Relaxed point defects in GeSiO4 (P3121)

Each is one defect in a periodic cell, named by the atoms that it adds and removes. Nearby atoms may have rearranged, and its site needn't be the most stable one. Unless it was free, the lattice is the bulk crystal's, which may come from another functional.

Si in place of one O atom (Ge12O47Si13, charge +1, atomic moments summing to 0.8 μB), loosely relaxed in r2SCAN:
72
Lattice="9.8997 0 0 4.9498 8.5734 0 0 0 11.0593" pbc="T T T"
Ge 8.701 6.614 0.013
Ge 6.254 2.299 0.132
O 5.407 6.607 0.407
O 3.169 2.617 0.586
O 10.328 6.867 0.602
O 7.9 2.435 0.723
O 10.514 2.132 1.237
O 7.741 5.995 1.357
O 12.717 6.113 1.402
O 5.329 1.554 1.477
Si 6.163 5.989 1.697
Si 9.025 2.039 1.785
Si 3.768 1.904 1.921
Si 11.163 6.263 1.853
O 8.933 0.43 2.231
O 5.755 4.512 2.255
O 10.599 4.839 2.351
O 2.935 0.645 2.502
O 5.647 6.919 2.93
O 11.044 7.28 3.13
O 3.76 2.888 3.211
O 8.836 2.866 3.173
Ge 6.871 0.273 3.323
Si 4.943 8.28 3.395
Ge 4.818 4.174 3.72
Ge 9.682 4.306 3.751
Ge 2.015 0.704 4.087
O 8.584 5.535 4.305
O 3.695 5.351 4.359
O 13.569 7.943 4.451
O 6.079 1.085 4.66
O 5.885 3.727 5.037
O 10.823 3.816 5.001
O 7.819 8.007 5.007
Si 3.818 6.559 5.418
Si 8.556 6.675 5.483
Si 1.607 2.483 5.614
Si 6.384 2.324 5.677
O 10.072 7.041 5.946
O 7.952 2.517 6.025
O 5.298 6.75 6.019
O 3.016 2.855 6.32
O 12.681 6.426 6.604
O 10.515 1.706 6.663
O 7.844 5.991 6.787
O 5.598 1.889 7.026
Ge 11.067 6.48 7.259
Ge 8.926 1.971 7.383
Ge 6.239 6.23 7.414
Ge 3.939 1.986 7.549
O 10.571 4.9 7.816
O 3.276 0.42 7.962
O 8.211 0.499 7.998
O 5.618 4.737 8.083
O 8.924 3.091 8.727
O 6.198 7.461 8.664
O 11.127 7.521 8.665
O 3.844 2.971 8.989
Si 9.781 4.402 9.142
Si 2.27 0.03 9.187
Si 7.203 0.08 9.205
Si 4.743 4.265 9.368
O 1.396 1.323 9.646
O 3.65 5.404 9.74
O 8.73 5.496 9.72
O 6.267 1.277 9.773
O 10.872 4.059 10.304
O 8.069 8.136 10.492
O 13.048 8.135 10.464
O 5.726 3.871 10.615
Ge 1.587 2.538 10.898
Ge 13.611 6.587 11.022

Si in place of one O atom (Ge12O47Si13, charge +5, atomic moments summing to 0.6 μB), loosely relaxed in r2SCAN:
72
Lattice="9.8997 0 0 4.9498 8.5734 0 0 0 11.0593" pbc="T T T"
Ge 6.27 2.448 0.086
O 5.485 6.76 0.443
O 10.435 6.743 0.495
O 2.796 2.766 0.605
O 7.752 2.68 1.049
O 10.171 1.564 1.165
O 5.19 1.767 1.274
O 12.835 5.929 1.286
O 7.855 6.428 1.535
Si 11.282 6.022 1.658
Si 3.681 2.074 1.773
Si 6.17 6.176 1.758
Si 8.843 1.966 1.921
O 2.982 0.653 2.125
O 10.652 4.605 2.176
O 5.743 4.705 2.234
O 8.269 0.722 2.969
O 11.061 6.96 3.02
O 6.043 7.209 3.043
O 3.647 2.99 3.116
Ge 7.665 7.861 3.083
O 9.248 2.694 3.451
Ge 4.742 4.246 3.615
Ge 11.829 8.281 3.744
Ge 9.997 4.345 3.771
O 5.853 1.005 4.239
O 8.754 5.457 4.266
O 3.826 5.6 4.26
Si 9.015 1.21 4.521
O 8.307 7.931 4.694
O 5.84 3.615 4.853
O 13.172 8.076 4.982
O 11.071 4.174 5.133
Si 6.125 2.138 5.382
Si 3.925 6.568 5.539
Si 8.808 6.582 5.475
O 7.854 1.98 5.642
O 5.4 6.902 6.042
O 10.336 6.923 5.964
Si 11.246 3.419 6.532
O 10.23 2.139 6.638
O 2.864 3.002 6.655
O 7.977 6.043 6.736
O 12.875 6.064 6.745
O 5.49 1.74 6.789
Ge 11.281 6.393 7.343
Ge 8.648 1.952 7.404
Ge 6.347 6.225 7.375
Ge 3.939 1.963 7.603
O 10.671 4.624 7.746
O 3.22 0.399 7.869
O 5.714 4.677 7.891
O 8.169 0.409 7.984
O 8.461 3.3 8.47
O 6.292 7.328 8.726
O 11.192 7.39 8.761
Si 2.28 0.001 9.146
O 4.144 2.866 9.069
Si 9.555 4.317 9.116
Si 7.234 0.02 9.305
Si 4.914 4.283 9.257
O 1.328 1.263 9.547
O 3.806 5.43 9.599
O 8.748 5.621 9.604
O 6.452 1.336 9.793
O 10.44 3.77 10.322
O 8.175 8.236 10.436
O 5.933 4.046 10.518
O 13.097 8.102 10.539
Ge 3.842 6.53 10.946
Ge 11.183 2.302 10.953
Ge 8.784 6.719 10.998

Si in place of one O atom (Ge12O47Si13, charge -1, atomic moments summing to 0.4 μB), loosely relaxed in r2SCAN:
72
Lattice="9.8997 0 0 4.9498 8.5734 0 0 0 11.0593" pbc="T T T"
Ge 11.175 2.306 0.061
Ge 8.735 6.676 0.055
O 7.935 2.123 0.229
O 5.398 6.849 0.503
O 10.39 6.812 0.588
O 2.891 2.634 0.652
O 5.306 1.692 1.199
O 10.227 1.675 1.412
O 12.757 6.034 1.366
O 7.76 6.108 1.386
Si 8.618 1.894 1.668
Si 3.816 1.921 1.792
Si 11.214 6.193 1.848
Si 6.205 6.269 1.798
O 3.219 0.481 2.226
O 8.151 0.491 2.332
O 10.685 4.748 2.293
O 5.641 4.819 2.258
O 8.295 3.195 2.568
O 6.043 7.304 3.023
O 3.831 2.874 3.115
O 11.097 7.232 3.095
Ge 9.628 3.98 3.509
Ge 2.099 0.087 3.571
Ge 4.795 4.23 3.673
Ge 12.134 8.5 3.681
O 8.737 5.344 4.231
O 6.239 1.268 4.281
Si 10.647 1.907 4.309
O 3.769 5.49 4.306
O 8.075 7.891 4.803
O 5.856 3.74 4.992
O 13.189 7.979 4.972
Si 8.746 6.517 5.36
Si 6.416 2.308 5.51
Si 3.85 6.56 5.53
O 10.964 4.46 5.871
O 10.205 6.93 5.929
O 7.976 2.481 5.963
O 5.373 6.851 6.009
Si 11.368 2.927 6.136
O 3.074 2.745 6.308
O 7.927 5.948 6.674
O 5.621 1.736 6.808
O 12.926 6.038 6.804
Ge 11.168 5.97 7.09
O 10.547 2.098 7.306
Ge 6.344 6.236 7.337
Ge 4.031 1.908 7.507
Ge 8.794 2.052 7.483
O 3.224 0.43 7.961
O 8.228 0.482 7.975
O 5.67 4.738 7.951
O 10.698 4.78 8.322
O 11.186 7.309 8.364
O 8.478 3.272 8.701
O 6.313 7.361 8.692
O 3.973 2.948 8.911
Si 12.068 8.45 9.016
Si 2.285 0.011 9.222
Si 4.834 4.275 9.26
Si 9.549 4.332 9.328
O 6.085 1.062 9.515
O 1.299 1.171 9.784
O 3.788 5.389 9.758
O 8.587 5.548 9.789
O 12.922 8.015 10.343
O 5.854 3.845 10.45
O 8.192 8.207 10.476
O 10.339 3.75 10.625
Ge 6.249 2.184 10.857
Ge 13.648 6.594 11.023

Si in place of one O atom (Ge12O47Si13, charge -3, atomic moments summing to 0.7 μB), loosely relaxed in r2SCAN:
72
Lattice="9.8997 0 0 4.9498 8.5734 0 0 0 11.0593" pbc="T T T"
Ge 8.611 6.452 0.038
O 7.915 2.18 0.307
O 2.907 2.571 0.558
O 10.249 6.592 0.629
O 5.322 6.81 0.591
O 5.271 1.663 1.224
O 12.665 5.968 1.325
O 10.233 1.696 1.372
O 7.635 6.002 1.413
Si 8.646 1.932 1.72
Si 3.761 1.912 1.78
Si 11.149 6.097 1.891
Si 6.103 6.225 1.911
O 3.108 0.511 2.256
O 8.159 0.525 2.377
O 5.495 4.828 2.421
O 10.731 4.67 2.484
O 8.365 3.214 2.638
O 3.699 2.926 3.033
O 11.067 7.256 3.036
O 6.01 7.339 3.071
Ge 1.983 0.183 3.652
Ge 9.625 3.954 3.734
Ge 12.065 8.536 3.677
Ge 4.632 4.161 3.857
O 8.745 5.435 4.249
O 6.123 1.262 4.274
O 3.703 5.579 4.318
Si 10.458 1.842 4.84
O 8.034 7.963 4.828
O 5.957 3.766 4.932
O 13.081 8.007 4.999
Si 8.726 6.607 5.371
Si 6.298 2.292 5.551
Si 13.69 6.614 5.559
O 3.56 3.168 5.669
O 11.121 4.68 5.701
Si 1.939 3.254 5.923
O 7.806 2.476 6.031
O 5.331 6.885 6.001
O 10.171 7.053 5.958
O 7.909 5.999 6.664
O 5.402 1.712 6.763
O 12.918 6.117 6.879
Ge 11.133 6.066 7.092
Ge 9.022 1.762 7.194
Ge 6.32 6.249 7.305
Ge 3.765 2.081 7.371
O 2.027 2.651 7.442
O 8.102 0.353 7.861
O 3.315 0.429 7.962
O 5.705 4.752 7.962
O 10.396 4.83 8.095
O 11.137 7.235 8.503
O 8.704 2.902 8.625
O 6.304 7.368 8.652
O 4.136 2.9 8.901
Si 12.058 8.433 9.019
Si 9.509 4.159 9.218
Si 7.303 8.545 9.167
Si 4.882 4.254 9.269
O 6.109 1.029 9.59
O 1.329 1.088 9.761
O 8.451 5.252 9.828
O 3.812 5.36 9.755
O 12.951 8.007 10.343
O 8.185 8.013 10.428
O 10.482 3.753 10.477
O 5.872 3.855 10.502
Ge 6.236 2.177 10.893
Ge 13.608 6.555 11.03
Ge 11.179 2.267 11.05

Ge in place of one O atom (Ge13O47Si12, charge +2), loosely relaxed in r2SCAN:
72
Lattice="9.8997 0 0 4.9498 8.5734 0 0 0 11.0593" pbc="T T T"
Ge 1.475 2.227 0.013
O 3.147 2.303 0.511
O 5.51 6.763 0.544
O 10.448 6.841 0.547
O 8.14 2.602 0.613
O 7.864 5.843 1.238
O 5.616 1.719 1.349
O 12.802 5.921 1.33
O 10.517 1.99 1.584
Si 4.06 1.679 1.708
Si 6.359 6.149 1.783
Si 11.295 6.278 1.811
Si 8.885 2.086 1.954
O 3.599 0.228 2.226
O 5.721 4.719 2.282
O 8.407 0.621 2.425
O 10.652 4.896 2.397
O 3.722 2.782 2.986
O 6.314 7.185 3.021
O 11.246 7.345 3.021
O 8.756 3.075 3.247
Ge 2.317 0.017 3.528
Ge 1.771 2.434 3.552
Ge 4.68 4.245 3.593
Ge 7.289 0.043 3.659
Ge 9.597 4.539 3.754
O 6.234 1.315 4.215
O 3.597 5.486 4.18
O 8.556 5.848 4.203
O 5.539 3.699 5.006
O 13.16 8.003 5.021
O 8.029 8.193 5.097
O 10.457 4.318 5.31
Si 13.647 6.518 5.45
Si 6.111 2.271 5.514
Si 8.623 6.768 5.556
O 5.264 6.653 5.972
O 10.144 7.011 6.115
O 7.544 2.567 6.202
O 2.622 2.934 6.314
Si 10.982 3.384 6.494
O 5.131 1.571 6.598
O 12.73 5.925 6.672
O 10.181 2.022 6.774
O 7.858 6.007 6.769
Ge 6.209 6.115 7.345
Ge 11.169 6.31 7.321
Ge 3.647 1.937 7.412
Ge 8.552 1.899 7.448
O 10.668 4.516 7.813
O 8.137 0.285 7.942
O 2.873 0.457 7.9
O 5.641 4.559 7.909
O 6.133 7.216 8.718
O 8.692 2.997 8.825
O 11.215 7.226 8.797
O 3.835 2.907 8.856
Si 4.788 4.168 9.236
Si 7.072 8.438 9.215
Si 9.729 4.148 9.252
Si 12.199 8.451 9.259
O 8.937 5.475 9.629
O 6.394 1.177 9.712
O 3.809 5.368 9.712
O 1.142 0.995 9.884
O 8.161 8.032 10.348
O 10.81 3.733 10.373
O 5.814 3.819 10.452
O 13.146 8.035 10.491
Ge 6.52 2.335 11.027
Ge 3.88 6.502 11.045
Ge 8.828 6.566 11.019

Ge in place of one O atom (Ge13O47Si12, charge +4), loosely relaxed in r2SCAN:
72
Lattice="9.8997 0 0 4.9498 8.5734 0 0 0 11.0593" pbc="T T T"
O 3.15 2.371 0.514
O 5.499 6.825 0.465
O 8.061 2.575 0.629
O 10.423 6.863 0.551
O 12.867 6.112 1.319
O 5.564 1.783 1.395
O 10.482 1.912 1.467
O 7.85 6.282 1.512
Si 3.987 1.801 1.777
Si 6.167 6.199 1.762
Si 11.339 6.31 1.768
Si 8.94 2.122 1.896
O 3.579 0.249 2.088
O 5.642 4.791 2.292
O 10.778 4.905 2.351
O 8.569 0.655 2.595
O 11.164 7.404 2.982
O 3.716 2.752 3.074
O 6.224 7.298 3.055
Ge 8.05 7.553 3.133
O 8.767 3.159 3.162
Ge 7.204 0.115 3.591
Ge 4.613 4.152 3.593
Ge 9.746 4.494 3.682
O 8.775 6.013 4.079
O 3.557 5.435 4.185
O 6.207 1.337 4.258
Ge 0.371 0.081 4.388
O 13.296 7.96 4.819
O 8.059 8.153 4.845
O 5.624 3.8 4.977
O 10.546 4.266 5.219
Si 13.594 6.432 5.436
Si 6.137 2.368 5.527
Si 8.7 6.856 5.613
O 5.242 6.774 5.887
O 7.602 2.639 6.151
O 10.193 7.055 6.167
O 2.652 3.041 6.44
Si 10.998 3.382 6.482
O 5.175 1.669 6.615
O 7.815 6.041 6.661
O 12.722 6.001 6.708
O 10.167 2.029 6.762
Ge 6.183 6.178 7.312
Ge 3.693 2.006 7.448
Ge 11.165 6.311 7.417
Ge 8.531 1.957 7.454
O 2.962 0.449 7.801
O 10.575 4.559 7.794
O 8.015 0.345 7.875
O 5.589 4.64 7.858
O 6.107 7.329 8.625
O 8.658 3.017 8.849
O 3.903 2.914 8.923
O 11.181 7.253 8.868
Si 7.085 8.531 9.124
Si 4.799 4.223 9.24
Si 12.134 8.548 9.242
Si 9.68 4.169 9.297
O 1.221 1.148 9.741
O 6.31 1.244 9.712
O 3.791 5.431 9.658
O 8.803 5.446 9.738
O 8.12 8.078 10.299
O 10.8 3.81 10.382
O 5.857 3.931 10.448
O 13.147 8.161 10.44
Ge 3.851 6.608 10.938
Ge 6.431 2.385 11.048
Ge 8.814 6.667 11
Ge 1.488 2.283 11.057

Ge in place of one O atom (Ge13O47Si12, charge +6), loosely relaxed in r2SCAN:
72
Lattice="9.8997 0 0 4.9498 8.5734 0 0 0 11.0593" pbc="T T T"
O 5.478 6.856 0.47
O 3.093 2.353 0.567
O 8.048 2.811 0.62
O 10.411 6.925 0.618
O 5.54 1.812 1.349
O 12.853 6.116 1.324
O 10.398 1.853 1.4
O 7.842 6.303 1.5
Si 3.984 1.785 1.8
Si 8.859 2.126 1.848
Si 6.145 6.212 1.756
Si 11.331 6.307 1.809
O 3.631 0.246 2.185
O 8.252 0.675 2.263
O 5.635 4.791 2.274
O 10.744 4.873 2.303
O 3.717 2.765 3.076
O 6.253 7.265 3.095
O 11.193 7.327 3.09
Ge 8.09 7.453 3.083
O 8.816 3.059 3.21
Ge 7.245 0.112 3.563
Ge 4.62 4.172 3.59
Ge 9.778 4.429 3.67
O 8.806 5.988 4.071
O 3.572 5.448 4.191
O 6.206 1.286 4.299
Ge 5.759 8.354 4.743
O 13.41 8.025 4.755
O 7.883 8.031 4.88
O 5.645 3.782 4.954
O 10.57 4.282 5.218
Si 13.574 6.497 5.393
Si 6.163 2.355 5.53
Si 8.67 6.753 5.628
O 5.279 6.783 5.889
O 7.626 2.662 6.143
O 10.122 7.08 6.2
O 2.695 3.066 6.438
Si 11.036 3.404 6.479
O 7.786 5.905 6.648
O 5.213 1.696 6.666
O 12.719 6.107 6.682
O 10.223 2.027 6.761
Ge 8.571 1.978 7.433
Ge 6.195 6.109 7.357
Ge 11.159 6.359 7.416
Ge 3.694 2.003 7.454
O 2.945 0.444 7.778
O 5.477 4.612 7.844
O 10.611 4.59 7.781
O 8.008 0.381 7.861
O 6.135 7.291 8.629
O 8.689 3.041 8.825
O 11.168 7.297 8.872
O 3.835 2.9 8.962
Si 7.097 8.515 9.119
Si 7.181 0.009 9.229
Si 4.713 4.234 9.254
Si 9.715 4.192 9.274
O 1.214 1.137 9.708
O 6.324 1.292 9.722
O 3.73 5.463 9.662
O 8.845 5.477 9.714
O 8.126 8.1 10.309
O 10.832 3.816 10.361
O 5.799 3.978 10.438
O 13.17 8.205 10.409
Ge 1.442 2.27 11.035
Ge 6.45 2.46 11.042
Ge 13.727 6.647 10.954
Ge 8.842 6.682 10.984

Ge in place of one O atom (Ge13O47Si12, charge -2), loosely relaxed in r2SCAN:
72
Lattice="9.8997 0 0 4.9498 8.5734 0 0 0 11.0593" pbc="T T T"
Ge 11.177 2.292 0.071
Ge 8.755 6.706 0.065
O 7.966 2.13 0.196
O 5.421 6.883 0.524
O 2.903 2.62 0.636
O 10.415 6.846 0.576
O 5.324 1.694 1.165
O 10.225 1.631 1.391
O 7.78 6.131 1.384
O 12.77 6.056 1.362
Si 8.626 1.903 1.66
Si 3.837 1.907 1.774
Si 11.222 6.213 1.849
Si 6.237 6.316 1.828
O 3.261 0.47 2.217
O 8.066 0.483 2.234
O 5.659 4.854 2.249
O 10.691 4.773 2.275
O 8.311 3.235 2.502
O 3.873 2.879 3.081
O 6.108 7.33 3.054
O 11.099 7.259 3.087
Ge 9.669 3.957 3.526
Ge 2.126 0.183 3.621
Ge 4.813 4.238 3.65
Ge 12.158 8.522 3.666
O 8.753 5.361 4.206
O 6.304 1.314 4.278
O 3.771 5.479 4.293
Ge 10.206 1.642 4.443
O 8.124 7.907 4.814
O 5.849 3.764 4.994
O 13.083 7.91 5.01
Si 8.771 6.521 5.338
Si 6.414 2.338 5.525
Si 3.838 6.528 5.534
O 10.968 4.461 5.905
O 10.224 6.915 5.941
O 5.363 6.857 5.996
O 7.929 2.584 6.057
Si 11.305 2.891 6.05
O 3.03 2.702 6.195
O 7.937 5.95 6.658
O 5.576 1.733 6.778
O 12.959 5.98 6.825
Ge 11.187 5.94 7.086
Ge 6.354 6.244 7.308
Ge 3.974 1.931 7.437
O 10.57 2.171 7.37
Ge 8.818 2.089 7.51
O 3.206 0.448 7.944
O 5.677 4.749 7.931
O 8.261 0.501 7.964
O 11.231 7.317 8.333
O 10.712 4.816 8.373
O 8.482 3.29 8.742
O 6.322 7.358 8.678
O 3.941 2.982 8.84
Si 12.1 8.455 8.995
Si 2.285 0.017 9.208
Si 4.83 4.278 9.229
Si 9.563 4.345 9.359
O 6.11 1.059 9.493
O 1.295 1.161 9.786
O 3.816 5.401 9.769
O 8.594 5.555 9.818
O 12.958 8.02 10.318
O 5.847 3.826 10.41
O 8.213 8.221 10.448
O 10.358 3.751 10.645
Ge 6.281 2.18 10.835
Ge 13.679 6.612 11.031

Ge in place of one O atom (Ge13O47Si12, charge -4), loosely relaxed in r2SCAN:
72
Lattice="9.8997 0 0 4.9498 8.5734 0 0 0 11.0593" pbc="T T T"
Ge 8.598 6.525 0.061
O 7.953 2.108 0.259
O 2.926 2.555 0.524
O 10.236 6.739 0.63
O 5.324 6.819 0.649
O 5.335 1.726 1.214
O 12.64 5.989 1.311
O 10.246 1.683 1.364
O 7.627 5.931 1.38
Si 3.811 1.901 1.737
Si 8.652 1.919 1.701
Si 11.126 6.168 1.869
Si 6.121 6.193 1.956
O 3.259 0.45 2.177
O 8.162 0.503 2.346
O 10.658 4.736 2.38
O 5.467 4.824 2.474
O 8.33 3.228 2.56
O 3.705 2.92 2.977
O 11.078 7.289 3.049
O 6.14 7.316 3.095
Ge 2.099 0.229 3.598
Ge 9.604 3.987 3.674
Ge 12.096 8.559 3.688
Ge 4.583 4.117 3.926
O 8.749 5.499 4.205
O 6.197 1.319 4.274
O 3.699 5.598 4.319
Ge 10.293 1.72 4.748
O 8.13 8.023 4.841
O 5.981 3.796 4.952
O 13.031 7.987 5.04
Si 8.764 6.635 5.358
O 3.56 3.198 5.532
Si 6.376 2.335 5.567
Si 13.673 6.607 5.578
O 11.148 4.659 5.721
Si 1.914 3.19 5.785
O 5.318 6.899 5.996
O 10.206 7.016 5.998
O 7.855 2.512 6.108
O 7.919 6.031 6.643
O 5.421 1.736 6.735
O 12.934 6.1 6.916
Ge 11.14 5.972 7.112
Ge 3.794 2.065 7.332
O 2.069 2.536 7.285
Ge 6.336 6.294 7.284
Ge 9.038 1.752 7.369
O 7.935 0.367 7.875
O 3.396 0.434 8.021
O 5.74 4.797 7.956
O 10.403 4.703 8.098
O 11.106 7.112 8.568
O 6.3 7.431 8.619
O 4.109 2.968 8.828
O 8.535 2.963 8.755
Si 11.978 8.366 9.042
Si 2.345 0.024 9.164
Si 4.91 4.274 9.241
Si 9.45 4.175 9.256
O 6.005 0.937 9.639
O 1.324 1.168 9.715
O 3.862 5.374 9.779
O 8.487 5.378 9.802
O 12.939 7.991 10.341
O 5.913 3.83 10.444
O 10.43 3.782 10.527
O 8.09 8.07 10.481
Ge 6.279 2.158 10.851
Ge 11.176 2.298 11.053
Ge 13.627 6.567 11.052

Ge in place of one O atom (Ge13O47Si12, charge +3, atomic moments summing to 0.8 μB), loosely relaxed in r2SCAN:
72
Lattice="9.8997 0 0 4.9498 8.5734 0 0 0 11.0593" pbc="T T T"
Ge 6.321 2.382 0.011
Ge 13.695 6.637 0.001
O 2.99 2.63 0.563
O 7.938 2.652 0.636
O 5.422 6.907 0.595
O 10.392 6.881 0.571
O 7.857 6.122 1.242
O 5.352 1.777 1.347
O 10.321 1.795 1.351
O 12.777 6.063 1.382
Si 3.813 2.007 1.813
Si 8.797 1.998 1.842
Si 6.276 6.206 1.75
Si 11.244 6.268 1.818
O 3.122 0.618 2.295
O 8.213 0.551 2.306
O 5.729 4.795 2.281
O 10.633 4.858 2.325
Ge 8.426 7.596 2.961
O 3.68 3.004 3.091
O 6.536 7.193 3.069
O 11.081 7.339 3.068
O 8.767 2.934 3.195
Ge 7.167 0.089 3.625
Ge 4.7 4.298 3.628
Ge 9.708 4.304 3.695
O 6.112 1.335 4.225
O 3.731 5.657 4.18
O 8.682 5.663 4.24
Ge 6.165 8.474 4.537
O 8.056 7.966 4.908
O 5.665 3.825 5.014
O 13.142 8.104 4.961
O 10.713 4.066 5.109
Si 13.641 6.642 5.447
Si 6.177 2.363 5.488
Si 8.681 6.595 5.61
O 5.322 6.917 5.935
O 7.697 2.565 6.019
O 10.174 6.894 6.136
O 2.759 2.985 6.421
Si 11.101 3.303 6.452
O 5.307 1.718 6.696
O 12.824 6.047 6.712
O 10.262 1.978 6.813
O 7.789 5.939 6.761
Ge 8.578 1.929 7.378
Ge 6.172 6.197 7.381
Ge 11.238 6.299 7.383
Ge 3.789 2.007 7.483
O 10.672 4.52 7.729
O 3.028 0.458 7.808
O 8.048 0.361 7.919
O 5.484 4.698 7.902
O 8.616 3.078 8.713
O 6.164 7.355 8.684
O 11.186 7.272 8.818
O 3.862 2.941 8.958
Si 2.191 0.005 9.137
Si 9.669 4.194 9.165
Si 4.724 4.271 9.295
Si 12.124 8.563 9.256
O 8.878 5.556 9.499
O 1.271 1.211 9.695
O 6.265 1.242 9.719
O 3.739 5.477 9.748
O 8.175 8.141 10.315
O 10.67 3.839 10.356
O 5.797 3.949 10.469
O 13.096 8.166 10.479
Ge 8.838 6.641 10.878
Ge 1.377 2.329 11.047

Ge in place of one O atom (Ge13O47Si12, charge +1, atomic moments summing to 0.6 μB), loosely relaxed in r2SCAN:
72
Lattice="9.8997 0 0 4.9498 8.5734 0 0 0 11.0593" pbc="T T T"
Ge 1.42 2.211 0.031
Ge 3.829 6.569 0.027
O 3.066 2.351 0.599
O 7.993 2.621 0.577
O 5.471 6.818 0.552
O 10.441 6.873 0.562
O 7.828 5.867 1.173
O 5.501 1.683 1.315
O 10.295 1.749 1.407
O 12.77 5.994 1.379
Si 3.97 1.714 1.814
Si 6.346 6.173 1.766
Si 11.236 6.264 1.841
Si 8.74 2.01 1.874
O 5.715 4.741 2.246
O 3.581 0.221 2.293
O 8.181 0.562 2.322
O 10.585 4.859 2.319
O 6.312 7.169 3.031
O 3.868 2.776 3.13
O 11.151 7.267 3.111
O 8.681 2.993 3.178
Ge 1.644 2.34 3.407
Ge 2.276 0.02 3.583
Ge 4.775 4.242 3.628
Ge 7.198 0.006 3.665
Ge 9.703 4.334 3.76
O 3.671 5.471 4.222
O 8.635 5.666 4.192
O 6.201 1.303 4.267
O 5.737 3.781 5.02
O 13.162 8.004 4.979
O 8.052 8.059 5.073
O 10.514 4.34 5.387
Si 6.218 2.32 5.524
Si 3.779 6.542 5.451
Si 8.657 6.634 5.502
O 5.289 6.734 5.981
O 7.705 2.532 6.128
O 10.143 6.975 6.122
O 2.73 2.961 6.345
Si 11.077 3.345 6.502
O 5.28 1.7 6.693
O 7.867 5.9 6.73
O 12.775 5.973 6.692
O 10.294 1.99 6.861
Ge 6.241 6.136 7.324
Ge 11.185 6.282 7.317
Ge 3.743 1.976 7.442
Ge 8.634 1.906 7.456
O 3.038 0.447 7.882
O 10.745 4.496 7.851
O 5.574 4.632 7.924
O 8.144 0.315 7.954
O 6.219 7.261 8.677
O 8.69 3.041 8.807
O 11.216 7.244 8.772
O 3.806 2.956 8.895
Si 7.153 8.486 9.172
Si 12.165 8.487 9.244
Si 4.733 4.24 9.258
Si 9.746 4.17 9.257
O 8.973 5.524 9.594
O 6.323 1.2 9.665
O 3.755 5.434 9.745
O 1.234 1.085 9.76
O 10.754 3.745 10.435
O 8.181 8.079 10.359
O 5.762 3.868 10.455
O 13.1 8.093 10.495
Ge 6.381 2.337 11.011
Ge 8.834 6.595 11.003

Ge in place of one O atom (Ge13O47Si12, charge -1, atomic moments summing to 0.6 μB), loosely relaxed in r2SCAN:
72
Lattice="9.8997 0 0 4.9498 8.5734 0 0 0 11.0593" pbc="T T T"
Ge 8.74 6.689 0.049
Ge 11.174 2.312 0.052
O 7.935 2.131 0.211
O 5.398 6.854 0.503
O 2.889 2.637 0.649
O 10.391 6.834 0.59
O 5.307 1.704 1.193
O 10.221 1.674 1.39
O 12.756 6.033 1.357
O 7.761 6.089 1.363
Si 8.617 1.899 1.651
Si 3.815 1.921 1.785
Si 11.215 6.198 1.843
Si 6.209 6.254 1.786
O 3.23 0.472 2.21
O 5.636 4.806 2.24
O 8.141 0.495 2.309
O 10.677 4.753 2.275
O 8.287 3.201 2.549
O 6.067 7.274 3.025
O 3.829 2.867 3.115
O 11.104 7.227 3.098
Ge 9.614 3.992 3.492
Ge 2.113 0.071 3.557
Ge 4.796 4.225 3.663
Ge 12.141 8.503 3.67
O 8.733 5.362 4.218
O 6.249 1.268 4.278
Ge 10.596 1.856 4.349
O 3.776 5.488 4.3
O 8.09 7.901 4.805
O 5.863 3.74 4.981
O 13.207 7.983 4.953
Si 8.754 6.523 5.357
Si 6.421 2.31 5.505
Si 3.861 6.564 5.519
O 10.969 4.473 5.872
O 10.213 6.936 5.924
O 7.979 2.489 5.965
O 5.385 6.855 5.999
Si 11.37 2.949 6.165
O 3.075 2.755 6.312
O 7.937 5.951 6.671
O 5.623 1.74 6.801
O 12.935 6.055 6.796
Ge 11.178 5.985 7.089
O 10.546 2.124 7.331
Ge 6.352 6.242 7.329
Ge 4.038 1.913 7.506
Ge 8.79 2.069 7.491
O 5.672 4.745 7.94
O 3.229 0.435 7.957
O 8.23 0.497 7.98
O 10.719 4.788 8.319
O 11.189 7.321 8.361
O 8.474 3.301 8.695
O 6.319 7.366 8.685
O 3.977 2.958 8.907
Si 12.068 8.462 9.018
Si 2.287 0.018 9.217
Si 4.837 4.287 9.251
Si 9.56 4.349 9.32
O 6.08 1.072 9.509
O 3.793 5.403 9.747
O 1.302 1.179 9.774
O 8.609 5.575 9.77
O 12.92 8.023 10.343
O 5.858 3.859 10.442
O 8.19 8.219 10.476
O 10.343 3.761 10.616
Ge 6.247 2.197 10.85
Ge 13.649 6.601 11.019
